Relaxed structures from a DFT study of an adlayer of EtCp on Si-terminated CoSi2(111)

They can include metastable forms and reference structures, such as a clean host or a free molecule. Learned potentials proposed many of the starting structures, and made any amorphous part.

A slab (C28Co36H36Si72), relaxed in rev-vdW-DF2 with the first 54 atoms held:
172
Lattice="11.3475 0 0 -5.6737 9.8272 0 0 0 32.5" pbc="T T F"
Si 0 2.184 6
Si 3.783 2.184 6
Si 7.565 2.184 6
Si -1.891 5.46 6
Si 1.891 5.46 6
Si 5.674 5.46 6
Si -3.782 8.735 6
Si 0 8.735 6
Si 3.783 8.735 6
Co 1.891 1.092 6.772
Co 5.674 1.092 6.772
Co 9.456 1.092 6.772
Co 0 4.368 6.772
Co 3.783 4.368 6.772
Co 7.565 4.368 6.772
Co -1.891 7.643 6.772
Co 1.891 7.643 6.772
Co 5.674 7.643 6.772
Si 0 0 7.544
Si 3.783 0 7.544
Si 7.565 0 7.544
Si -1.891 3.276 7.544
Si 1.891 3.276 7.544
Si 5.674 3.276 7.544
Si -3.783 6.552 7.544
Si 0 6.552 7.544
Si 3.783 6.552 7.544
Si 1.891 1.092 9.088
Si 5.674 1.092 9.088
Si 9.456 1.092 9.088
Si 0 4.368 9.088
Si 3.783 4.368 9.088
Si 7.565 4.368 9.088
Si -1.891 7.643 9.088
Si 1.891 7.643 9.088
Si 5.674 7.643 9.088
Co 0 0 9.861
Co 3.783 0 9.861
Co 7.565 0 9.861
Co -1.891 3.276 9.861
Co 1.891 3.276 9.861
Co 5.674 3.276 9.861
Co -3.783 6.552 9.861
Co 0 6.552 9.861
Co 3.783 6.552 9.861
Si 0 2.184 10.633
Si 3.783 2.184 10.633
Si 7.565 2.184 10.633
Si -1.891 5.46 10.633
Si 1.891 5.46 10.633
Si 5.674 5.46 10.633
Si -3.782 8.735 10.633
Si 0 8.735 10.633
Si 3.783 8.735 10.633
Si -1.872 3.252 12.182
Si 1.889 3.262 12.189
Si 5.713 3.272 12.176
Si -3.766 6.535 12.175
Si 0.025 6.544 12.184
Si 3.817 6.549 12.18
Si -5.659 9.816 12.178
Si -1.869 9.809 12.18
Si 1.934 9.824 12.175
Co 3.797 2.176 12.903
Co -1.866 5.452 12.949
Co 1.906 5.459 12.933
Co -3.763 8.723 12.946
Co 0.036 8.73 12.933
Co 0 2.167 13.014
Co 7.595 2.169 12.99
Co 5.701 5.452 12.977
Co 3.807 8.736 12.969
Si 5.682 1.091 13.625
Si -1.873 7.639 13.644
Si 1.91 1.081 13.652
Si 0.015 4.368 13.667
Si 3.797 4.367 13.657
Si 7.584 4.363 13.671
Si 1.914 7.642 13.683
Si 5.688 7.635 13.696
Si 9.453 1.065 13.777
Si 3.796 2.186 15.186
Si 1.903 5.488 15.231
Si 0.046 8.742 15.244
Si -0.105 2.098 15.344
Si 7.634 2.125 15.346
Si -1.898 5.46 15.281
Si -3.786 8.695 15.277
Si 3.802 8.721 15.3
Si 5.664 5.446 15.356
Co 1.897 1.104 15.921
Co 5.662 1.117 15.883
Co 0.011 4.346 15.944
Co 3.742 4.344 15.943
Co 7.582 4.332 15.935
Co -1.85 7.655 15.905
Co 5.669 7.637 15.973
Co 1.914 7.651 15.985
Co 9.403 0.955 16.211
Si 3.772 0.016 16.514
Si 1.887 3.263 16.517
Si 0.002 6.532 16.598
Si -1.886 3.312 16.744
Si 5.689 3.264 16.687
Si -3.735 6.539 16.733
Si 3.782 6.55 16.776
Si -5.576 9.793 16.797
Si 1.729 9.787 16.852
C 3.315 4.045 17.976
C 9.72 0.961 18.239
C 4.648 3.396 18.385
C 9.689 2.458 18.526
H 2.501 3.538 18.548
C 3.387 5.498 18.459
H 0.026 9.369 18.476
C -0.252 0.463 18.669
H 4.537 2.353 18.724
C -3.561 6.655 18.686
C 1.068 9.636 18.744
H 8.944 0.395 18.755
H 2.417 5.876 18.812
H -3.787 8.912 18.825
H 6.76 6.334 18.933
H 8.799 2.75 19.109
C -3.223 8.032 19.116
C -0.36 2.74 19.183
H 1.762 7.532 19.197
H 2.541 1.394 19.278
C 0.418 1.629 19.298
H -2.494 4.736 19.252
C -2.515 5.821 19.314
H 5.422 9.378 19.286
H 6.488 1.992 19.365
C 5.187 4.334 19.394
C 4.476 5.487 19.472
C 1.709 8.56 19.537
C 6.836 1 19.635
H -0.089 3.732 19.55
H 4.936 7.535 19.849
C -2.093 7.993 19.881
C 1.725 1.506 20.022
H 6.079 4.123 19.982
C -1.649 6.616 20.021
H 0.288 5.71 20.242
H -1.58 8.851 20.323
C 4.683 6.622 20.423
H 2.068 3.625 20.527
H 1.722 0.546 20.569
C 2.124 9.066 20.729
C 7.473 0.654 20.797
C -0.49 6.179 20.873
H 3.703 6.847 20.876
C 2.042 2.634 21.006
H 6.721 6.216 21.139
H 7.657 3.512 21.168
H -0.014 7.069 21.312
H 3.026 2.473 21.471
C 5.708 6.387 21.531
H 2.623 8.523 21.532
H -1.312 4.276 21.576
H 1.285 2.676 21.803
C 7.881 1.497 21.969
H 8.988 1.555 21.981
H 6.199 2.878 21.974
C 7.299 2.903 22.013
C -0.896 5.207 21.988
H 5.429 5.514 22.141
H 5.756 7.263 22.195
H -0.031 4.942 22.616
H -1.665 5.658 22.633
H 7.614 0.955 22.894
H 7.597 3.426 22.933

A slab (C28Co36H36Si72), relaxed in rev-vdW-DF2 with the first 54 atoms held:
172
Lattice="11.3475 0 0 -5.6737 9.8272 0 0 0 32.5" pbc="T T F"
Si 0 2.184 6
Si 3.783 2.184 6
Si 7.565 2.184 6
Si -1.891 5.46 6
Si 1.891 5.46 6
Si 5.674 5.46 6
Si -3.782 8.735 6
Si 0 8.735 6
Si 3.783 8.735 6
Co 1.891 1.092 6.772
Co 5.674 1.092 6.772
Co 9.456 1.092 6.772
Co 0 4.368 6.772
Co 3.783 4.368 6.772
Co 7.565 4.368 6.772
Co -1.891 7.643 6.772
Co 1.891 7.643 6.772
Co 5.674 7.643 6.772
Si 0 0 7.544
Si 3.783 0 7.544
Si 7.565 0 7.544
Si -1.891 3.276 7.544
Si 1.891 3.276 7.544
Si 5.674 3.276 7.544
Si -3.783 6.552 7.544
Si 0 6.552 7.544
Si 3.783 6.552 7.544
Si 1.891 1.092 9.088
Si 5.674 1.092 9.088
Si 9.456 1.092 9.088
Si 0 4.368 9.088
Si 3.783 4.368 9.088
Si 7.565 4.368 9.088
Si -1.891 7.643 9.088
Si 1.891 7.643 9.088
Si 5.674 7.643 9.088
Co 0 0 9.861
Co 3.783 0 9.861
Co 7.565 0 9.861
Co -1.891 3.276 9.861
Co 1.891 3.276 9.861
Co 5.674 3.276 9.861
Co -3.783 6.552 9.861
Co 0 6.552 9.861
Co 3.783 6.552 9.861
Si 0 2.184 10.633
Si 3.783 2.184 10.633
Si 7.565 2.184 10.633
Si -1.891 5.46 10.633
Si 1.891 5.46 10.633
Si 5.674 5.46 10.633
Si -3.782 8.735 10.633
Si 0 8.735 10.633
Si 3.783 8.735 10.633
Si -1.876 3.258 12.186
Si 1.882 3.261 12.189
Si 5.714 3.27 12.178
Si -3.773 6.54 12.173
Si 0.018 6.545 12.179
Si 3.809 6.565 12.184
Si -5.666 9.814 12.179
Si -1.875 9.816 12.177
Si 1.928 9.82 12.17
Co 3.794 2.181 12.905
Co -1.873 5.456 12.935
Co 1.899 5.457 12.927
Co -3.768 8.727 12.94
Co 0.027 8.728 12.925
Co -0.013 2.161 13.006
Co 7.609 2.157 12.991
Co 5.695 5.453 12.967
Co 3.799 8.759 13.017
Si 5.681 1.089 13.617
Si -1.878 7.641 13.649
Si 1.907 1.081 13.658
Si 0.008 4.369 13.67
Si 3.794 4.373 13.657
Si 7.578 4.362 13.677
Si 1.908 7.641 13.675
Si 5.689 7.635 13.687
Si 9.456 1.076 13.834
Si 3.792 2.203 15.189
Si 1.886 5.486 15.224
Si 0.038 8.751 15.226
Si -0.066 2.119 15.322
Si 7.621 2.147 15.325
Si 5.65 5.445 15.342
Si -1.908 5.49 15.251
Si -3.773 8.7 15.262
Si 3.797 8.781 15.366
Co 1.896 1.109 15.935
Co 5.67 1.135 15.871
Co 3.725 4.356 15.949
Co 7.575 4.351 15.947
Co -1.851 7.669 15.922
Co -0.01 4.355 15.956
Co 1.911 7.647 15.961
Co 5.68 7.639 15.955
Co 9.445 1.061 16.361
Si 3.786 0.04 16.512
Si 1.873 3.276 16.536
Si -1.9 3.342 16.646
Si 0.003 6.544 16.603
Si 5.684 3.287 16.701
Si -3.736 6.539 16.752
Si 3.789 6.574 16.764
Si -5.556 9.753 16.781
Si 1.735 9.77 16.8
C 3.313 4.11 17.98
C 9.793 0.577 18.32
C 9.64 2.039 18.437
C 4.636 3.45 18.401
H 0.018 9.313 18.363
H 2.492 3.611 18.549
C 3.387 5.565 18.467
C 11.197 0.25 18.731
H 4.507 2.411 18.743
C -3.578 6.676 18.713
C 1.041 9.609 18.678
H 3.359 9.719 18.697
H 8.677 2.396 18.816
H 2.415 5.954 18.805
H -3.478 8.95 18.8
H 6.468 2.014 19.045
H 6.706 6.511 18.951
C -0.463 2.523 19.062
C -3.051 8.004 19.119
H 2.545 1.512 19.246
C 0.411 1.494 19.278
H -0.294 3.568 19.316
H 5.696 9.148 19.285
C 6.754 1.048 19.448
C 5.173 4.385 19.417
H 8.555 4.638 19.351
C -2.67 5.721 19.385
H 1.657 7.552 19.407
C 4.467 5.542 19.491
C 1.594 8.613 19.628
C -1.946 7.83 19.899
C 1.726 1.54 19.994
H 6.059 4.17 20.022
C -1.705 6.404 20.078
H 4.372 7.601 20.083
H -1.326 8.625 20.317
H 1.791 3.696 20.439
H 0.354 5.905 20.382
C 4.65 6.623 20.513
H 1.841 0.6 20.562
C 7.285 0.828 20.688
H 5.706 6.687 20.825
C 1.904 9.235 20.802
C 1.902 2.725 20.945
C -0.611 5.818 20.92
H -0.795 4.739 21.049
H 7.623 2.848 21.306
H 2.902 2.708 21.402
H 2.714 6.283 21.488
H 2.316 8.761 21.694
C 7.524 1.847 21.761
H 1.153 2.691 21.75
C 3.781 6.351 21.753
H 4.071 5.399 22.221
H -0.222 7.548 22.197
H 8.485 1.637 22.263
H 5.44 2.13 22.327
C -0.471 6.481 22.294
H 3.897 7.151 22.499
C 6.397 1.871 22.804
H 0.327 6.002 22.881
H -1.41 6.402 22.862
H 6.277 0.886 23.279
H 6.6 2.609 23.594

A slab (C28Co36H36Si72), relaxed in rev-vdW-DF2 with the first 54 atoms held:
172
Lattice="11.3475 0 0 -5.6737 9.8272 0 0 0 32.5" pbc="T T F"
Si 0 2.184 6
Si 3.783 2.184 6
Si 7.565 2.184 6
Si -1.891 5.46 6
Si 1.891 5.46 6
Si 5.674 5.46 6
Si -3.782 8.735 6
Si 0 8.735 6
Si 3.783 8.735 6
Co 1.891 1.092 6.772
Co 5.674 1.092 6.772
Co 9.456 1.092 6.772
Co 0 4.368 6.772
Co 3.783 4.368 6.772
Co 7.565 4.368 6.772
Co -1.891 7.643 6.772
Co 1.891 7.643 6.772
Co 5.674 7.643 6.772
Si 0 0 7.544
Si 3.783 0 7.544
Si 7.565 0 7.544
Si -1.891 3.276 7.544
Si 1.891 3.276 7.544
Si 5.674 3.276 7.544
Si -3.783 6.552 7.544
Si 0 6.552 7.544
Si 3.783 6.552 7.544
Si 1.891 1.092 9.088
Si 5.674 1.092 9.088
Si 9.456 1.092 9.088
Si 0 4.368 9.088
Si 3.783 4.368 9.088
Si 7.565 4.368 9.088
Si -1.891 7.643 9.088
Si 1.891 7.643 9.088
Si 5.674 7.643 9.088
Co 0 0 9.861
Co 3.783 0 9.861
Co 7.565 0 9.861
Co -1.891 3.276 9.861
Co 1.891 3.276 9.861
Co 5.674 3.276 9.861
Co -3.783 6.552 9.861
Co 0 6.552 9.861
Co 3.783 6.552 9.861
Si 0 2.184 10.633
Si 3.783 2.184 10.633
Si 7.565 2.184 10.633
Si -1.891 5.46 10.633
Si 1.891 5.46 10.633
Si 5.674 5.46 10.633
Si -3.782 8.735 10.633
Si 0 8.735 10.633
Si 3.783 8.735 10.633
Si -1.876 3.258 12.185
Si 1.881 3.262 12.19
Si 5.713 3.27 12.177
Si -3.773 6.54 12.172
Si 0.021 6.546 12.18
Si 3.809 6.566 12.186
Si -1.875 9.816 12.176
Si 1.929 9.82 12.17
Si 5.68 9.814 12.179
Co 3.793 2.18 12.903
Co -1.871 5.455 12.931
Co 1.899 5.459 12.931
Co -3.77 8.728 12.938
Co 0.03 8.73 12.925
Co -0.015 2.161 13.01
Co 7.608 2.157 12.991
Co 5.696 5.453 12.967
Co 3.799 8.76 13.021
Si 5.681 1.089 13.616
Si -1.877 7.642 13.64
Si 1.907 1.081 13.655
Si 0.008 4.37 13.672
Si 3.795 4.372 13.655
Si 7.58 4.363 13.671
Si 1.908 7.643 13.683
Si 5.688 7.635 13.689
Si 9.454 1.077 13.837
Si 3.788 2.2 15.185
Si -1.903 5.489 15.244
Si 1.892 5.489 15.232
Si 0.041 8.755 15.228
Si -0.072 2.119 15.328
Si 7.618 2.148 15.324
Si 5.651 5.448 15.342
Si -3.776 8.701 15.26
Si 3.794 8.785 15.374
Co 1.892 1.109 15.931
Co 5.665 1.138 15.87
Co 3.731 4.35 15.946
Co 7.579 4.354 15.939
Co -1.849 7.672 15.907
Co -0.007 4.355 15.96
Co 5.678 7.641 15.958
Co 1.909 7.653 15.972
Co 9.432 1.063 16.373
Si 3.779 0.036 16.509
Si 1.878 3.275 16.535
Si -1.9 3.345 16.648
Si -0.004 6.544 16.598
Si 5.696 3.286 16.698
Si -3.729 6.543 16.736
Si 3.79 6.569 16.77
Si -5.562 9.759 16.781
Si 1.721 9.785 16.82
C 3.345 4.084 17.976
C 9.775 0.582 18.332
C 4.67 3.425 18.4
H -0.03 9.418 18.381
C 9.615 2.042 18.455
H 2.523 3.584 18.542
C 3.418 5.539 18.465
C 11.186 0.266 18.726
H 4.548 2.384 18.742
C -3.54 6.651 18.692
C 1.015 9.605 18.701
H 3.35 9.716 18.716
H 8.647 2.397 18.827
H 2.45 5.916 18.825
H -3.575 8.923 18.824
H 6.759 6.41 18.939
C -0.49 2.532 19.082
C -3.097 7.998 19.129
H 2.528 1.508 19.207
H 1.491 7.443 19.153
C 0.396 1.509 19.277
H -0.328 3.577 19.346
H -2.632 4.651 19.265
C -2.567 5.737 19.33
H 5.694 9.169 19.285
H 6.535 1.957 19.36
C 5.204 4.359 19.417
C 4.498 5.514 19.491
C 1.522 8.468 19.505
C 6.819 0.941 19.62
H 4.903 7.564 19.915
C -1.984 7.871 19.906
C 1.723 1.546 19.971
H 6.084 4.14 20.019
C -1.649 6.463 20.046
H 0.248 5.476 20.27
H -1.406 8.686 20.348
H 1.806 3.699 20.427
H 1.839 0.604 20.536
C 4.684 6.631 20.467
C 1.909 8.922 20.727
C 7.37 0.531 20.805
C 1.932 2.724 20.923
C -0.527 5.947 20.904
H 3.702 6.821 20.934
H 7.621 3.359 21.21
H 6.738 6.26 21.152
H 2.947 2.703 21.346
H -0.031 6.804 21.386
H -1.404 4.039 21.522
H 2.307 8.324 21.549
C 5.726 6.399 21.56
H 1.209 2.684 21.751
C 7.767 1.335 22.006
H 6.129 2.767 21.981
C 7.228 2.76 22.045
C -0.988 4.952 21.974
H 8.874 1.359 22.058
H 5.476 5.505 22.153
H 5.76 7.26 22.243
H -0.151 4.654 22.623
H -1.771 5.399 22.605
H 7.45 0.791 22.913
H 7.522 3.27 22.974

A slab (C28Co36H36Si72), relaxed in rev-vdW-DF2 with the first 54 atoms held:
172
Lattice="11.3475 0 0 -5.6737 9.8272 0 0 0 32.5" pbc="T T F"
Si 0 2.184 6
Si 3.783 2.184 6
Si 7.565 2.184 6
Si -1.891 5.46 6
Si 1.891 5.46 6
Si 5.674 5.46 6
Si -3.782 8.735 6
Si 0 8.735 6
Si 3.783 8.735 6
Co 1.891 1.092 6.772
Co 5.674 1.092 6.772
Co 9.456 1.092 6.772
Co 0 4.368 6.772
Co 3.783 4.368 6.772
Co 7.565 4.368 6.772
Co -1.891 7.643 6.772
Co 1.891 7.643 6.772
Co 5.674 7.643 6.772
Si 0 0 7.544
Si 3.783 0 7.544
Si 7.565 0 7.544
Si -1.891 3.276 7.544
Si 1.891 3.276 7.544
Si 5.674 3.276 7.544
Si -3.783 6.552 7.544
Si 0 6.552 7.544
Si 3.783 6.552 7.544
Si 1.891 1.092 9.088
Si 5.674 1.092 9.088
Si 9.456 1.092 9.088
Si 0 4.368 9.088
Si 3.783 4.368 9.088
Si 7.565 4.368 9.088
Si -1.891 7.643 9.088
Si 1.891 7.643 9.088
Si 5.674 7.643 9.088
Co 0 0 9.861
Co 3.783 0 9.861
Co 7.565 0 9.861
Co -1.891 3.276 9.861
Co 1.891 3.276 9.861
Co 5.674 3.276 9.861
Co -3.783 6.552 9.861
Co 0 6.552 9.861
Co 3.783 6.552 9.861
Si 0 2.184 10.633
Si 3.783 2.184 10.633
Si 7.565 2.184 10.633
Si -1.891 5.46 10.633
Si 1.891 5.46 10.633
Si 5.674 5.46 10.633
Si -3.782 8.735 10.633
Si 0 8.735 10.633
Si 3.783 8.735 10.633
Si -1.876 3.258 12.186
Si 1.883 3.261 12.189
Si 5.714 3.27 12.178
Si -3.773 6.54 12.173
Si 0.018 6.546 12.179
Si 3.809 6.565 12.184
Si -5.666 9.813 12.179
Si -1.874 9.815 12.177
Si 1.927 9.82 12.17
Co 3.795 2.179 12.904
Co -1.873 5.456 12.935
Co 1.899 5.458 12.927
Co -3.768 8.727 12.94
Co 0.028 8.729 12.927
Co -0.013 2.161 13.007
Co 7.608 2.158 12.989
Co 5.696 5.453 12.966
Co 3.799 8.759 13.017
Si 5.682 1.089 13.62
Si -1.878 7.642 13.649
Si 1.908 1.081 13.656
Si 0.008 4.37 13.668
Si 3.794 4.372 13.653
Si 7.578 4.362 13.676
Si 1.907 7.642 13.676
Si 5.688 7.635 13.688
Si 9.455 1.077 13.833
Si 3.794 2.2 15.188
Si 1.887 5.486 15.225
Si 0.038 8.751 15.228
Si -0.068 2.119 15.322
Si 7.617 2.149 15.323
Si 5.649 5.447 15.342
Si -1.908 5.49 15.251
Si -3.773 8.699 15.262
Si 3.794 8.782 15.367
Co 1.896 1.108 15.932
Co 5.67 1.135 15.877
Co 3.727 4.353 15.942
Co 7.573 4.352 15.946
Co -1.851 7.668 15.922
Co -0.011 4.355 15.954
Co 1.912 7.645 15.962
Co 5.677 7.642 15.957
Co 9.439 1.062 16.358
Si 3.785 0.039 16.516
Si 1.875 3.276 16.529
Si -1.902 3.343 16.644
Si 0.002 6.543 16.603
Si 5.685 3.29 16.712
Si -3.739 6.541 16.749
Si 3.791 6.571 16.769
Si -5.559 9.758 16.778
Si 1.733 9.768 16.805
C 3.317 4.102 17.969
C 9.791 0.591 18.315
C 9.631 2.054 18.429
C 4.63 3.437 18.409
H 0.025 9.291 18.375
H 2.488 3.606 18.531
C 3.389 5.554 18.463
C -0.15 0.274 18.726
H 4.494 2.392 18.733
C -3.6 6.669 18.712
C 1.045 9.596 18.686
H 3.364 9.729 18.7
H 8.666 2.403 18.812
H 2.411 5.937 18.793
H -3.516 8.944 18.806
H 6.683 6.489 18.943
H 6.451 1.996 19.062
C -0.475 2.545 19.057
C -3.086 7.999 19.125
H 2.54 1.532 19.25
C 0.405 1.52 19.272
H -0.311 3.591 19.31
H 8.548 4.636 19.342
H 5.702 9.177 19.287
C -2.682 5.719 19.378
H 1.701 7.545 19.398
C 6.754 1.032 19.459
C 5.139 4.353 19.458
C 4.438 5.514 19.522
C 1.621 8.604 19.626
C -1.977 7.831 19.9
C 1.717 1.568 19.993
H 4.81 7.566 19.969
H 5.997 4.114 20.091
C -1.723 6.407 20.073
H -1.362 8.631 20.318
H 1.786 3.727 20.426
H 0.341 5.922 20.373
C 4.599 6.625 20.511
H 1.826 0.631 20.568
C 7.304 0.816 20.692
C 1.942 9.226 20.797
C 1.892 2.758 20.938
C -0.622 5.829 20.912
H -0.8 4.75 21.044
H 3.609 6.8 20.974
H 6.653 6.281 21.198
H 7.685 2.832 21.297
H 2.889 2.741 21.402
C 5.638 6.394 21.606
H 1.137 2.73 21.739
H 2.38 8.755 21.68
C 7.541 1.84 21.76
H 5.402 5.487 22.185
H -0.24 7.564 22.185
H 8.479 1.609 22.294
H 5.449 2.195 22.255
C -0.484 6.496 22.284
H 5.654 7.244 22.304
C 6.383 1.915 22.767
H 0.318 6.022 22.87
H -1.421 6.413 22.855
H 6.219 0.942 23.253
H 6.584 2.661 23.551

A slab (C35Co36H45Si72), relaxed in rev-vdW-DF2 with the first 54 atoms held:
188
Lattice="11.3475 0 0 -5.6737 9.8272 0 0 0 32.5" pbc="T T F"
Si 0 2.184 6
Si 3.783 2.184 6
Si 7.565 2.184 6
Si -1.891 5.46 6
Si 1.891 5.46 6
Si 5.674 5.46 6
Si -3.782 8.735 6
Si 0 8.735 6
Si 3.783 8.735 6
Co 1.891 1.092 6.772
Co 5.674 1.092 6.772
Co 9.456 1.092 6.772
Co 0 4.368 6.772
Co 3.783 4.368 6.772
Co 7.565 4.368 6.772
Co -1.891 7.643 6.772
Co 1.891 7.643 6.772
Co 5.674 7.643 6.772
Si 0 0 7.544
Si 3.783 0 7.544
Si 7.565 0 7.544
Si -1.891 3.276 7.544
Si 1.891 3.276 7.544
Si 5.674 3.276 7.544
Si -3.783 6.552 7.544
Si 0 6.552 7.544
Si 3.783 6.552 7.544
Si 1.891 1.092 9.088
Si 5.674 1.092 9.088
Si 9.456 1.092 9.088
Si 0 4.368 9.088
Si 3.783 4.368 9.088
Si 7.565 4.368 9.088
Si -1.891 7.643 9.088
Si 1.891 7.643 9.088
Si 5.674 7.643 9.088
Co 0 0 9.861
Co 3.783 0 9.861
Co 7.565 0 9.861
Co -1.891 3.276 9.861
Co 1.891 3.276 9.861
Co 5.674 3.276 9.861
Co -3.783 6.552 9.861
Co 0 6.552 9.861
Co 3.783 6.552 9.861
Si 0 2.184 10.633
Si 3.783 2.184 10.633
Si 7.565 2.184 10.633
Si -1.891 5.46 10.633
Si 1.891 5.46 10.633
Si 5.674 5.46 10.633
Si -3.782 8.735 10.633
Si 0 8.735 10.633
Si 3.783 8.735 10.633
Si -1.865 3.284 12.172
Si 1.923 3.266 12.175
Si 5.687 3.286 12.182
Si -3.758 6.549 12.188
Si 3.802 6.54 12.174
Si 0.02 6.557 12.178
Si -5.642 9.796 12.178
Si -1.873 9.801 12.18
Si 1.914 9.8 12.182
Co 0.038 2.167 12.906
Co 3.796 2.164 12.936
Co 7.582 2.178 12.944
Co 1.911 5.453 12.921
Co -1.865 5.475 12.97
Co 5.689 5.489 12.985
Co -3.763 8.714 12.966
Co 0.016 8.725 12.995
Co 3.827 8.701 12.982
Si 9.474 1.086 13.594
Si 0.019 4.363 13.643
Si 7.578 4.369 13.642
Si 1.911 1.091 13.712
Si 5.681 1.087 13.657
Si 3.791 4.359 13.68
Si 1.902 7.621 13.68
Si -1.86 7.639 13.774
Si 5.689 7.639 13.806
Si -0.062 2.211 15.183
Si 1.861 5.447 15.241
Si -3.748 8.754 15.211
Si 3.766 2.163 15.253
Si 7.574 2.197 15.304
Si -1.831 5.454 15.317
Si 5.578 5.469 15.313
Si 3.737 8.664 15.302
Si 0.005 8.676 15.376
Co 9.442 1.055 15.84
Co 5.676 1.086 15.916
Co -0.006 4.316 15.92
Co 7.533 4.404 15.889
Co 3.72 4.344 15.986
Co 1.89 7.568 15.955
Co 1.84 1.098 16.061
Co -1.931 7.655 16.15
Co 5.698 7.68 16.27
Si 11.288 0.073 16.443
Si 7.586 6.494 16.52
Si 1.86 3.292 16.569
Si 3.836 0.067 16.731
Si 5.705 3.258 16.701
Si 7.557 0.011 16.761
Si 9.4 3.261 16.767
Si 3.757 6.521 16.827
Si 0.009 6.458 16.898
C 1.319 0.187 17.998
C 3.44 4.165 18.035
C 6.853 7.546 18.088
C -2.988 7.933 18.055
C 6.04 8.778 18.065
C -2.931 9.475 18.294
H 8.008 2.411 18.445
C 4.739 3.447 18.42
H 0.854 8.692 18.475
H 2.6 3.673 18.591
C 3.572 5.602 18.577
H 1.006 0.974 18.698
H 4.56 2.406 18.726
C 8.96 2.948 18.655
H -1.295 5.662 18.676
C 1.617 9.483 18.667
C -0.272 6.063 18.838
H 6.546 6.784 18.814
H -2.438 7.37 18.815
H 5.199 8.847 18.765
H 10.182 1.087 19.042
H 2.634 5.986 19.001
H 0.647 4.009 19.067
H 3.296 8.026 19.095
H 5.875 1.298 19.346
C 9.868 2.058 19.413
H 8.053 4.91 19.374
C 5.318 4.306 19.476
C 0.547 5.011 19.482
C 2.692 8.848 19.463
C 6.701 0.645 19.606
C 8.699 4.064 19.602
C 4.674 5.497 19.587
C 3.145 0.095 19.707
H -0.774 8.106 19.737
H 2.98 1.189 19.762
C -0.268 7.156 19.844
H -1.449 9.787 19.868
H 6.155 3.984 20.095
H 5.165 7.492 20.258
C -1.254 2.564 20.658
C 1.009 5.442 20.696
C 4.89 6.509 20.677
H -4.395 9.351 20.709
C 2.683 9.369 20.718
C 7.316 0.555 20.822
C -1.98 3.826 20.765
C -3.307 9.234 20.833
C 0.494 6.787 20.91
H -3.082 8.157 20.875
H 2.922 4.616 21.177
H 3.912 6.688 21.16
H 6.92 5.965 21.29
H 5.114 2.237 21.428
H 0.624 1.949 21.496
H 3.327 9.066 21.547
H -1.974 4.482 21.638
C 1.916 4.688 21.631
H 10.663 0.81 21.72
C -0.452 1.889 21.739
H 1.57 3.646 21.71
C 5.921 6.106 21.73
H 0.692 7.407 21.784
H -3.038 9.666 21.809
C 6.999 1.326 22.073
H 7.571 2.271 22.067
H 5.639 5.163 22.222
H 4.921 0.708 22.315
C 5.511 1.636 22.261
H 6.005 6.883 22.504
H 7.368 0.756 22.944
C 2.045 5.289 23.031
H 2.485 6.298 22.998
C -0.681 2.435 23.148
H 5.342 2.204 23.188
H -0.413 3.5 23.216
H 9.612 2.338 23.446
H 1.067 5.373 23.527
H 2.693 4.665 23.664
H -0.07 1.891 23.883
